Relaxed structures from a DFT study of Cl on P's site in In4AsP3 (P-43m)

They can include metastable forms and reference structures, such as a clean host or a free molecule. Learned potentials proposed many of the starting structures, and made any amorphous part.

A periodic cell (As6ClIn24P17, charge -3, net moment 1 μB), relaxed in DD-RSH-CAM:
48
Lattice="-5.9341 -5.9341 5.9341 -5.9341 5.9341 5.9341 -5.9341 0 -11.8683" pbc="T T T"
P -8.914 -0.095 -8.857
In -7.013 1.454 -7.846
In -10.326 4.419 -7.37
In -10.274 -1.613 -7.336
P -8.714 2.84 -6.148
As -11.818 0.062 -5.98
As -5.909 -0.073 -5.901
As -11.686 -5.866 -5.771
P -8.967 -3.133 -5.791
In -7.48 -1.543 -4.465
In -10.262 1.635 -4.495
In -13.338 4.454 -4.452
In -4.413 1.43 -4.384
In -10.585 -4.145 -3.77
P -8.874 0.055 -3.019
P -11.853 2.956 -2.976
P -5.95 2.957 -3.012
P -5.999 -3.006 -2.922
P -2.945 -0.045 -2.885
Cl -12.657 -1.665 -2.698
In -10.083 -1.941 -1.857
In -4.452 -1.566 -1.496
In -7.447 1.513 -1.521
In -10.312 4.388 -1.496
In -13.333 1.506 -1.438
As -11.673 -0.132 -0.153
As -5.949 -0.017 0.008
P -8.81 -3.056 0.137
P -8.898 2.913 0.055
In -13.347 -1.5 1.338
In -10.475 1.468 1.499
In -7.45 4.413 1.523
In -7.488 -1.465 1.574
In -4.42 1.434 1.581
P -14.803 -0.097 2.926
P -8.957 0.037 3.007
P -5.909 2.985 2.964
P -6.043 -2.881 3.094
In -10.385 -1.576 4.405
In -13.41 1.393 4.446
In -7.428 1.541 4.396
In -7.355 -4.532 4.54
P -8.924 -3.021 5.946
As -11.837 -0.033 5.965
P -8.908 2.954 5.952
In -7.9 -1.017 7.115
In -10.547 1.688 7.468
P -9.135 0.24 8.934

A periodic cell (As6ClIn24P17, charge -1, net moment 1 μB), relaxed in DD-RSH-CAM:
48
Lattice="-5.9341 -5.9341 5.9341 -5.9341 5.9341 5.9341 -5.9341 0 -11.8683" pbc="T T T"
In -7.601 1.877 -7.85
As -6.071 0.213 -6.186
P -8.811 -2.94 -6.032
P -9.015 2.956 -5.944
As -12.063 -0.187 -5.716
In -10.028 -4.691 -4.712
In -7.365 -1.412 -4.553
In -4.458 1.43 -4.518
In -10.456 1.467 -4.491
In -13.395 -1.947 -4.03
P -8.8 0.117 -3.056
P -5.947 -2.929 -3.038
P -3.002 -0.025 -2.987
P -11.876 2.978 -3.003
Cl -10.634 -3.134 -2.787
In -7.454 -4.386 -1.573
In -13.379 1.484 -1.636
In -4.456 -1.515 -1.504
In -7.401 1.611 -1.544
In -10.428 4.483 -1.522
In -9.941 -1.216 -1.263
As -11.904 -0.038 -0.053
As -6.015 -0.013 -0.022
P -8.941 2.994 -0.033
P -8.788 -2.98 0.108
As -0.146 0.043 0.063
In -13.348 -1.667 1.446
In -10.379 1.495 1.48
In -4.497 1.476 1.486
In -7.455 4.403 1.512
In -7.396 -1.5 1.63
In -1.629 -1.52 1.582
P -11.773 -2.976 2.919
P -14.719 -0.122 2.935
P -5.947 -2.994 3.05
P -8.908 0.04 2.993
P -3.114 -0.042 3.006
P -5.972 2.953 2.997
In -7.568 -4.381 4.437
In -10.373 -1.468 4.442
In -4.537 -1.48 4.534
In -7.394 1.456 4.525
In -4.529 4.488 4.471
As -11.926 0.026 5.917
P -8.94 2.947 5.934
P -8.997 -2.951 5.953
In -10.402 1.498 7.461
P -8.969 -0.035 8.886
